Relaxed surfaces of CaBa2N4B2 (C2/m)

Miller indices refer to the conventional cell with roughly a = 18.9 Å, b = 11.3 Å, c = 10.5 Å, beta = 125.3°. A slab's termination, or an adsorbate's site, needn't be the most stable one. Unless it was free, the lattice is the bulk crystal's, which may come from another functional.

A (110) slab (24 B, 24 Ba, 12 Ca and 48 N atoms), relaxed in r2SCAN+rVV10 with the first 64 atoms held:
108
Lattice="10.5405 0 0 5.0681 9.5744 0 0 0 34.0364" pbc="T T F"
N 9.714 4.272 12.166
N 7.91 7.067 12.158
N 6.189 4.234 12.252
Ba 2.736 1.867 12.459
Ba 8.006 1.867 12.459
Ca 5.27 6.654 12.459
Ca 10.54 6.654 12.459
N 14.892 9.074 12.666
N 13.171 6.241 12.761
N 11.367 9.037 12.752
B 0.105 0.171 13.484
B 5.534 0.258 13.52
B 2.793 5.164 13.546
Ca 7.931 5.145 13.56
N 0.911 0.841 14.314
N 4.792 1.066 14.282
N 2.934 4.09 14.33
Ba 7.927 8.486 14.738
Ca 5.251 3.486 14.771
Ba 10.828 3.477 14.778
N 6.189 6.113 14.827
N 9.714 6.206 14.818
Ba 13.154 8.266 14.898
N 7.869 3.215 14.969
B 5.367 6.688 15.715
B 7.978 2.133 15.759
B 10.479 6.696 15.809
N 8.107 1.059 16.543
N 4.562 7.273 16.606
N 11.221 7.175 16.811
Ba 5.472 0.407 17.018
Ba 10.743 0.407 17.018
Ba 8.006 5.194 17.018
Ba 13.277 5.194 17.018
N 4.792 3.214 17.225
N 11.451 3.115 17.43
N 7.906 9.33 17.494
B 5.534 3.693 18.227
B 10.646 3.701 18.321
B 8.035 8.256 18.278
Ba 2.858 2.123 19.138
N 8.144 7.173 19.068
N 6.299 4.182 19.219
N 9.824 4.275 19.21
Ba 8.086 1.903 19.299
Ba 5.185 6.911 19.259
Ca 10.762 6.902 19.265
N 13.079 6.298 19.706
N 15.102 9.548 19.723
N 11.221 9.322 19.754
B 5.411 0.556 20.516
Ca 8.081 5.243 20.476
B 13.22 5.224 20.49
B 10.839 0.643 20.552
N 4.646 1.351 21.285
N 2.842 4.147 21.276
N 1.121 1.314 21.371
Ca 5.472 3.734 21.577
Ca 10.743 3.734 21.577
Ba 8.006 8.521 21.577
Ba 13.277 8.521 21.577
N 9.824 6.154 21.784
N 8.103 3.321 21.879
N 6.299 6.117 21.87
Ba 5.582 3.619 8.04
Ba 7.358 8.316 7.982
N 9.679 7.716 8.249
N 6.239 6.047 8.495
N 7.751 2.861 8.738
B 10.55 7.21 9.116
B 8.036 1.702 9.335
B 5.327 6.554 9.351
Ba 8.468 5.174 9.908
N 8.224 0.586 10.062
Ba 5.275 0.237 10.165
N 11.271 6.86 10.19
N 4.469 7.098 10.209
Ba 13.043 4.882 10.312
Ca 10.613 0.26 10.519
N 4.597 2.989 10.461
N 7.521 9.199 10.55
N 11.294 2.575 10.835
Ca 13.139 8.122 11.218
B 5.406 3.62 11.35
B 7.717 8.127 11.348
B 10.509 3.424 11.494
B 10.685 6.855 22.537
B 8.186 2.2 22.608
Ca 2.86 2.304 22.727
B 5.599 6.945 22.661
N 8.285 1.057 23.298
N 11.544 7.54 23.294
N 4.905 7.821 23.426
Ca 10.661 0.859 23.588
N 11.064 3.275 23.804
Ba 13.402 5.665 23.839
Ba 5.791 0.461 23.922
N 4.699 3.219 23.927
Ba 8.619 5.087 24.099
N 2.567 0.73 24.498
B 5.483 4.02 24.68
B 7.968 9.011 24.672
N 8.227 7.714 24.77
B 11.64 3.684 24.941
N 6.133 4.809 25.525
Ba 5.937 7.27 25.797
N 12.407 4.194 25.91
Ba 3.533 2.521 26.296

A (100) slab (24 B, 24 Ba, 12 Ca and 48 N atoms), relaxed in r2SCAN+rVV10 with the first 46 atoms held:
108
Lattice="10.5405 0 0 0 11.2881 0 0 0 31.2678" pbc="T T F"
N 3.034 0 12.278
N 8.31 5.644 12.574
N 10.118 1.641 13.519
N 10.118 9.647 13.519
B 3.197 0 13.611
Ca 8.336 0 13.635
N 6.593 1.594 13.6
N 6.593 9.695 13.6
B 0.342 2.731 13.709
B 5.771 2.65 13.659
N 4.966 3.715 13.712
N 4.966 7.573 13.712
B 0.342 8.558 13.709
B 5.771 8.638 13.659
N 1.085 3.822 13.912
B 8.439 5.644 13.903
N 1.085 7.466 13.912
N 3.338 0 14.941
N 8.548 5.644 15.243
Ba 3.14 2.822 15.634
Ba 8.411 2.822 15.634
Ca 0.625 5.644 15.579
Ba 5.589 5.644 15.567
Ba 3.14 8.466 15.634
Ba 8.411 8.466 15.634
Ba 0.692 0 15.7
Ca 5.656 0 15.689
N 8.273 0 16.024
N 2.943 5.644 16.327
B 8.383 0 17.364
N 5.196 1.822 17.355
N 5.196 9.466 17.355
N 1.315 1.929 17.556
B 5.939 2.913 17.559
B 0.51 2.994 17.608
Ca 8.486 5.644 17.633
B 0.51 8.294 17.608
B 5.939 8.375 17.559
N 1.315 9.359 17.556
N 6.703 4.003 17.749
N 10.228 4.051 17.668
B 3.084 5.644 17.656
N 10.228 7.238 17.668
N 6.703 7.285 17.749
N 8.512 0 18.694
N 3.247 5.644 18.99
Ba 8.363 2.67 7.782
Ba 2.91 8.886 8.008
Ba 5.76 5.846 8.114
N 3.085 6.341 8.23
N 8.347 0.524 8.615
Ca 0.753 5.682 8.7
N 6.478 3.778 9.377
N 10.212 3.793 9.357
B 3.121 6.017 9.549
B 0.478 2.775 9.759
B 5.652 2.784 9.804
N 10.505 7.481 9.827
B 0.622 8.647 9.85
B 5.412 8.671 9.824
N 4.557 9.705 9.822
B 8.322 0.21 9.899
N 6.172 7.569 9.885
N 1.396 9.742 9.915
Ca 3.067 0.319 10.008
N 1.227 1.805 10.266
N 4.896 1.835 10.343
N 2.984 5.689 10.825
N 8.304 11.272 11.236
Ba 8.328 8.491 11.303
Ba 8.319 2.853 11.507
Ca 0.369 0.059 11.686
Ca 5.735 0.076 11.78
Ba 3.011 3.073 11.863
Ba 5.685 5.669 11.866
Ba 3.01 8.485 11.907
Ba 0.406 5.691 12.045
Ba 5.875 0.046 19.222
Ba 0.596 0.025 19.401
Ba 3.271 2.841 19.361
Ba 3.27 8.717 19.405
Ca 0.546 5.72 19.488
Ca 5.912 5.703 19.582
Ba 8.503 8.497 19.761
Ba 8.493 2.847 19.965
N 8.518 5.628 20.031
N 3.297 0.045 20.442
N 1.385 7.479 20.925
N 5.054 7.45 21.002
Ca 3.214 5.963 21.26
N 6.316 1.837 21.441
N 0.109 1.925 21.383
B 0.869 3.027 21.444
B 5.659 3.003 21.418
N 1.724 4.061 21.446
N 4.885 4.098 21.353
B 8.5 5.854 21.369
B 0.629 8.428 21.464
B 5.803 8.419 21.509
B 3.16 0.373 21.719
N 6.609 9.437 21.911
N 10.344 9.422 21.891
Ca 5.528 0.038 22.568
N 8.475 6.168 22.653
N 3.196 0.697 23.038
Ba 0.521 0.202 23.154
Ba 3.371 3.242 23.26
Ba 8.459 8.314 23.486

A (110) slab (24 B, 24 Ba, 12 Ca and 48 N atoms), relaxed in r2SCAN+rVV10 with the first 61 atoms held:
108
Lattice="10.5405 0 0 5.0681 9.5744 0 0 0 33.8297" pbc="T T F"
N 9.714 4.272 12.166
N 7.91 7.067 12.158
N 6.189 4.234 12.252
Ba 2.736 1.867 12.459
Ba 8.006 1.867 12.459
Ca 5.27 6.654 12.459
Ca 10.54 6.654 12.459
N 14.892 9.074 12.666
N 13.171 6.241 12.761
N 11.367 9.037 12.752
B 0.105 0.171 13.484
B 5.534 0.258 13.52
B 2.793 5.164 13.546
Ca 7.931 5.145 13.56
N 0.911 0.841 14.314
N 4.792 1.066 14.282
N 2.934 4.09 14.33
Ba 7.927 8.486 14.738
Ca 5.251 3.486 14.771
Ba 10.828 3.477 14.778
N 6.189 6.113 14.827
N 9.714 6.206 14.818
Ba 13.154 8.266 14.898
N 7.869 3.215 14.969
B 5.367 6.688 15.715
B 7.978 2.133 15.759
B 10.479 6.696 15.809
N 8.107 1.059 16.543
N 4.562 7.273 16.606
N 11.221 7.175 16.811
Ba 5.472 0.407 17.018
Ba 10.743 0.407 17.018
Ba 8.006 5.194 17.018
Ba 13.277 5.194 17.018
N 4.792 3.214 17.225
N 11.451 3.115 17.43
N 7.906 9.33 17.494
B 5.534 3.693 18.227
B 10.646 3.701 18.321
B 8.035 8.256 18.278
Ba 2.858 2.123 19.138
N 8.144 7.173 19.068
N 6.299 4.182 19.219
N 9.824 4.275 19.21
Ba 8.086 1.903 19.299
Ba 5.185 6.911 19.259
Ca 10.762 6.902 19.265
N 13.079 6.298 19.706
N 15.102 9.548 19.723
N 11.221 9.322 19.754
B 5.411 0.556 20.516
Ca 8.081 5.243 20.476
B 13.22 5.224 20.49
B 10.839 0.643 20.552
N 4.646 1.351 21.285
N 2.842 4.147 21.276
N 1.121 1.314 21.371
Ca 5.472 3.734 21.577
Ca 10.743 3.734 21.577
Ba 8.006 8.521 21.577
Ba 13.277 8.521 21.577
Ba 7.768 7.858 7.689
Ba 5.471 3.442 7.796
Ba 10.343 3.364 7.88
Ba 13.215 8.114 7.91
N 6.036 5.984 8.341
N 9.669 5.995 8.353
N 7.89 2.8 8.632
B 8.043 1.607 9.209
B 5.199 6.594 9.184
B 10.568 6.571 9.154
N 8.202 0.437 9.855
N 11.455 7.137 10.002
N 4.364 7.204 10.047
Ba 5.182 0.209 10.201
Ba 7.881 5.075 10.169
Ca 0.189 0.154 10.372
Ba 2.605 4.843 10.355
N 7.608 9.067 10.385
N 4.648 2.929 10.475
N 11.162 2.655 10.575
B 7.753 8.074 11.284
B 10.446 3.473 11.369
B 5.407 3.575 11.382
Ca 13.138 8.154 11.372
N 8.128 3.236 21.718
N 6.271 6.184 21.719
N 9.918 6.187 21.712
B 8.216 2.179 22.545
B 10.748 6.847 22.528
B 5.512 6.942 22.529
Ca 2.869 2.312 22.81
N 4.738 7.778 23.227
N 8.307 1.057 23.263
N 11.564 7.541 23.334
Ca 10.676 0.627 23.624
N 11.317 2.975 23.803
N 4.733 3.345 23.867
N 2.508 0.277 23.951
Ba 5.835 0.569 24.253
Ba 13.603 5.856 24.447
B 5.582 4.029 24.646
B 11.246 3.94 24.712
B 8.234 8.994 24.728
Ba 8.702 5.669 24.753
N 9.129 8.197 25.305
N 6.337 4.802 25.421
N 11.2 5.034 25.476

A (110) slab (24 B, 24 Ba, 12 Ca and 48 N atoms), relaxed in r2SCAN+rVV10 with the first 61 atoms held:
108
Lattice="10.5405 0 0 5.0681 9.5744 0 0 0 33.8297" pbc="T T F"
N 9.714 4.272 12.166
N 7.91 7.067 12.158
N 6.189 4.234 12.252
Ba 2.736 1.867 12.459
Ba 8.006 1.867 12.459
Ca 5.27 6.654 12.459
Ca 10.54 6.654 12.459
N 14.892 9.074 12.666
N 13.171 6.241 12.761
N 11.367 9.037 12.752
B 0.105 0.171 13.484
B 5.534 0.258 13.52
B 2.793 5.164 13.546
Ca 7.931 5.145 13.56
N 0.911 0.841 14.314
N 4.792 1.066 14.282
N 2.934 4.09 14.33
Ba 7.927 8.486 14.738
Ca 5.251 3.486 14.771
Ba 10.828 3.477 14.778
N 6.189 6.113 14.827
N 9.714 6.206 14.818
Ba 13.154 8.266 14.898
N 7.869 3.215 14.969
B 5.367 6.688 15.715
B 7.978 2.133 15.759
B 10.479 6.696 15.809
N 8.107 1.059 16.543
N 4.562 7.273 16.606
N 11.221 7.175 16.811
Ba 5.472 0.407 17.018
Ba 10.743 0.407 17.018
Ba 8.006 5.194 17.018
Ba 13.277 5.194 17.018
N 4.792 3.214 17.225
N 11.451 3.115 17.43
N 7.906 9.33 17.494
B 5.534 3.693 18.227
B 10.646 3.701 18.321
B 8.035 8.256 18.278
Ba 2.858 2.123 19.138
N 8.144 7.173 19.068
N 6.299 4.182 19.219
N 9.824 4.275 19.21
Ba 8.086 1.903 19.299
Ba 5.185 6.911 19.259
Ca 10.762 6.902 19.265
N 13.079 6.298 19.706
N 15.102 9.548 19.723
N 11.221 9.322 19.754
B 5.411 0.556 20.516
Ca 8.081 5.243 20.476
B 13.22 5.224 20.49
B 10.839 0.643 20.552
N 4.646 1.351 21.285
N 2.842 4.147 21.276
N 1.121 1.314 21.371
Ca 5.472 3.734 21.577
Ca 10.743 3.734 21.577
Ba 8.006 8.521 21.577
Ba 13.277 8.521 21.577
Ba 7.771 7.863 7.7
Ba 5.465 3.444 7.802
Ba 10.35 3.368 7.888
Ba 13.211 8.102 7.919
N 6.035 5.986 8.34
N 9.668 5.995 8.355
N 7.89 2.797 8.623
B 8.043 1.605 9.203
B 5.198 6.595 9.184
B 10.567 6.571 9.156
N 8.202 0.436 9.853
N 11.455 7.136 10.004
N 4.364 7.204 10.049
Ba 5.186 0.208 10.206
Ba 7.879 5.071 10.168
Ca 0.186 0.151 10.375
Ba 2.606 4.841 10.36
N 7.607 9.061 10.377
N 4.651 2.929 10.473
N 11.159 2.654 10.572
B 7.752 8.071 11.281
B 10.444 3.473 11.368
B 5.408 3.575 11.381
Ca 13.138 8.153 11.376
N 8.124 3.227 21.704
N 6.256 6.176 21.709
N 9.915 6.194 21.712
B 8.213 2.179 22.539
B 10.764 6.838 22.526
B 5.517 6.953 22.518
Ca 2.87 2.308 22.813
N 4.76 7.807 23.21
N 8.309 1.058 23.261
N 11.59 7.508 23.339
Ca 10.678 0.64 23.622
N 11.307 2.985 23.801
N 2.495 0.271 23.949
N 4.752 3.302 23.875
Ba 5.843 0.56 24.263
Ba 3.118 5.865 24.447
B 5.619 4.013 24.61
B 11.309 3.933 24.731
Ba 8.81 5.724 24.814
B 8.23 9.022 24.755
N 6.398 4.817 25.325
N 9.134 8.255 25.357
N 11.322 5.018 25.508

A (001) slab (24 B, 24 Ba, 12 Ca and 48 N atoms), relaxed in r2SCAN+rVV10 with the first 58 atoms held:
108
Lattice="11.028 0 0 5.2508 9.6977 0 0 0 33.0087" pbc="T T F"
Ca 2.615 1.558 12.202
Ba 8.129 1.558 12.202
Ba 5.241 6.407 12.202
Ba 10.755 6.407 12.202
N 11.086 1.89 12.511
N 14.619 8.709 12.54
N 6.94 8.849 12.511
B 10.912 3.015 13.216
B 13.625 8.117 13.225
B 7.847 8.16 13.216
Ca 5.246 3.125 13.295
N 10.73 4.147 13.904
N 8.755 7.461 13.904
N 12.628 7.523 13.888
Ba 13.371 4.795 14.449
Ba 10.583 9.475 14.449
Ba 8.132 4.844 14.467
Ca 16.153 9.623 14.483
N 3.567 2.125 14.653
N 6.889 2.194 14.817
N 5.209 5.013 14.817
B 2.551 1.52 15.29
B 7.959 1.563 15.332
B 5.164 6.255 15.332
N 9.029 0.93 15.821
N 5.117 7.497 15.821
N 1.549 0.923 15.943
Ca 5.23 3.116 16.504
Ba 10.744 3.116 16.504
Ba 7.856 7.965 16.504
Ba 13.37 7.965 16.504
N 8.912 5.309 17.066
N 12.46 5.302 17.188
N 10.595 8.432 17.188
B 7.91 4.712 17.719
B 13.53 4.669 17.676
B 10.548 9.675 17.676
N 5.252 1.218 18.191
N 3.572 4.038 18.191
N 6.894 4.107 18.356
Ba 2.329 1.388 18.541
Ca 10.587 6.307 18.525
Ba 8.118 1.437 18.56
Ba 5.128 6.454 18.56
N 10.759 2.085 19.105
N 14.112 8.407 19.121
N 6.956 8.468 19.105
Ca 5.215 3.107 19.713
B 10.577 3.216 19.792
B 7.865 7.77 19.792
B 13.115 7.813 19.784
N 10.403 4.342 20.498
N 8.772 7.08 20.498
N 12.121 7.221 20.469
Ca 7.846 4.674 20.807
Ba 13.36 4.674 20.807
Ba 10.471 9.523 20.807
Ba 15.985 9.523 20.807
Ca 0.575 0.342 8.068
N 3.759 2.24 8.472
N 9.822 1.069 9.151
B 2.812 1.675 9.188
N 5.616 8.128 9.151
B 8.552 1.519 9.258
B 5.407 6.797 9.258
N 7.365 1.931 9.634
N 5.205 5.557 9.634
Ba 13.359 7.958 9.785
N 1.81 1.078 9.888
Ca 5.38 3.205 9.896
Ba 10.959 3.53 9.99
Ba 8.322 7.957 9.99
N 8.923 5.316 10.575
N 12.752 5.494 10.607
N 10.903 8.598 10.607
Ca 0.036 0.022 11.09
B 5.395 0.053 11.24
B 2.616 4.719 11.24
B 7.928 4.723 11.249
N 5.113 1.126 12.002
N 3.425 3.96 12.002
N 6.993 4.166 12.046
N 3.531 2.104 21.197
N 6.93 2.239 21.195
N 5.269 5.028 21.195
B 2.572 1.532 21.943
B 7.762 1.577 22.012
B 5.082 6.075 22.012
Ca 10.473 6.239 21.998
N 1.617 0.963 22.706
N 8.593 0.923 22.847
N 4.903 7.117 22.847
Ca 5.142 3.063 22.883
Ba 10.504 3.008 22.961
Ba 7.646 7.804 22.961
N 8.605 5.127 23.058
Ba 13.254 7.896 23.084
N 12.281 5.194 23.249
N 10.415 8.326 23.249
B 7.68 4.575 23.84
B 13.297 4.603 23.874
B 10.379 9.502 23.874
N 5.094 1.051 24.386
N 3.35 3.979 24.386
N 6.706 3.995 24.568
Ba 2.68 1.596 25.109
Ba 7.436 1.623 25.245
Ba 4.967 5.766 25.245

A (310) slab (36 B, 36 Ba, 18 Ca and 72 N atoms), relaxed in r2SCAN+rVV10 with the first 95 atoms held:
162
Lattice="10.5405 0 0 5.0681 18.6148 0 0 0 32.5314" pbc="T T F"
N 11.451 6.108 12.139
Ca 5.472 1.921 12.365
Ca 10.743 1.921 12.365
Ba 8.006 11.228 12.365
Ba 13.277 11.228 12.365
N 4.562 16.348 12.59
N 11.221 16.167 12.728
N 8.103 1.708 12.83
B 7.978 7.942 12.766
B 10.479 17.245 12.996
B 5.367 17.339 12.985
N 8.144 13.957 13.182
N 9.714 18.315 13.277
N 6.189 18.324 13.37
Ba 2.858 4.633 13.454
N 4.792 9.603 13.515
Ba 5.185 13.823 13.477
Ca 10.762 13.818 13.487
Ba 8.086 4.52 13.702
N 11.451 9.617 13.742
B 8.265 1.154 14.042
N 8.107 7.39 13.976
Ca 2.863 1.144 14.064
B 5.534 10.511 14.154
B 10.646 10.564 14.232
N 13.079 13.507 14.167
N 4.646 2.685 14.64
N 1.121 2.609 14.694
Ba 5.472 7.055 14.709
Ba 10.743 7.055 14.709
N 9.824 11.5 14.725
Ba 8.006 16.362 14.709
Ba 13.277 16.362 14.709
N 6.299 11.424 14.779
B 10.839 3.545 15.187
N 8.406 0.602 15.252
B 5.411 3.598 15.265
N 2.838 6.719 15.443
Ca 8.081 12.965 15.355
B 13.22 12.955 15.377
N 10.034 4.492 15.677
Ba 2.858 9.589 15.717
Ca 0.183 0.291 15.932
Ba 5.76 0.286 15.942
N 6.153 4.506 15.904
Ba 8.086 9.476 15.965
N 9.824 14.399 16.049
N 6.299 14.409 16.142
N 2.801 0.152 16.237
B 10.646 15.385 16.434
B 5.534 15.479 16.423
N 13.383 12.401 16.589
B 2.966 6.167 16.653
N 4.792 16.557 16.691
N 11.451 16.375 16.829
Ba 2.938 2.881 17.054
Ba 8.209 2.881 17.054
Ca 5.472 12.188 17.054
Ca 10.743 12.188 17.054
N 10.034 8.001 17.28
N 6.153 7.82 17.418
N 8.103 11.976 17.519
B 7.978 18.21 17.456
B 5.411 8.898 17.686
B 10.839 8.992 17.675
N 3.076 5.61 17.872
N 4.646 9.968 17.966
N 11.661 9.977 18.06
Ba 13.399 14.901 18.144
N 10.264 1.256 18.205
Ca 5.694 5.471 18.177
Ba 10.657 5.476 18.166
N 6.383 1.27 18.432
Ba 8.086 14.788 18.391
B 8.265 11.422 18.732
N 8.107 17.657 18.666
B 11.007 2.164 18.844
Ca 13.404 11.412 18.754
B 5.578 2.217 18.922
N 8.011 5.16 18.857
N 4.646 12.953 19.33
N 4.756 3.153 19.415
Ba 2.938 8.015 19.399
Ba 8.209 8.015 19.399
N 11.661 12.876 19.384
Ba 5.472 17.322 19.399
Ba 10.743 17.322 19.399
N 1.231 3.077 19.469
N 8.406 10.87 19.942
B 10.839 13.813 19.877
Ca 3.013 4.617 20.045
B 5.411 13.865 19.955
B 8.152 4.608 20.067
N 13.378 16.987 20.133
N 10.034 14.76 20.367
N 5.36 5.601 8.349
B 10.254 6.828 8.528
Ba 5.07 3.134 8.557
N 10.972 5.704 8.558
B 5.513 6.899 8.623
N 9.43 7.86 8.773
Ba 8.246 12.832 8.851
N 5.748 8.083 9.195
Ca 7.741 9.368 9.237
Ca 10.984 3.559 9.276
N 10.224 17.576 9.483
N 5.401 17.653 9.53
N 2.742 3.49 9.62
Ba 2.878 6.131 9.647
B 5.713 0.136 9.736
B 10.484 0.299 9.666
Ba 7.838 6.018 9.871
N 6.581 11.378 9.872
N 9.983 1.49 10.047
N 9.605 11.018 10.012
N 6.313 1.271 10.139
Ba 5.336 15.229 10.172
Ba 10.698 15.244 10.323
B 5.554 12.007 10.471
N 7.995 14.86 10.649
Ca 8.059 2.676 10.742
B 10.432 11.853 10.67
B 2.802 2.798 10.762
Ba 7.889 18.091 10.798
Ba 10.588 8.539 11.055
N 4.649 12.707 11.154
Ba 13.26 17.992 11.173
N 9.783 4.148 11.389
Ca 5.469 8.419 11.45
N 11.114 12.728 11.41
N 6.287 4.093 11.463
N 7.864 8.489 11.538
B 10.624 5.148 11.737
B 5.504 5.151 11.735
N 2.839 2.117 11.908
B 8.07 14.424 11.927
N 4.773 6.226 12.066
Ba 8.333 1.131 20.295
Ca 10.815 10.447 20.268
N 6.402 14.668 20.399
N 5.822 8.025 20.492
Ba 3.1 1.327 20.777
N 10.473 8.287 20.805
Ba 5.518 10.438 20.769
N 11.792 5.984 20.861
B 5.308 6.904 20.945
B 11.068 7.127 20.917
N 13.184 10.574 20.919
N 8.341 3.799 21.14
N 4.649 5.765 21.235
B 13.669 16.199 21.212
Ca 10.775 4.034 21.549
Ca 5.933 3.883 21.575
Ba 8.191 13.349 21.555
Ba 13.08 13.177 21.872
B 2.898 9.723 21.954
N 14.004 15.365 22.171
N 2.242 3.486 22.469
N 4.612 2.341 22.62
B 3.463 3.01 22.773
N 3.348 8.834 22.809
Ba 2.883 6.412 23.116
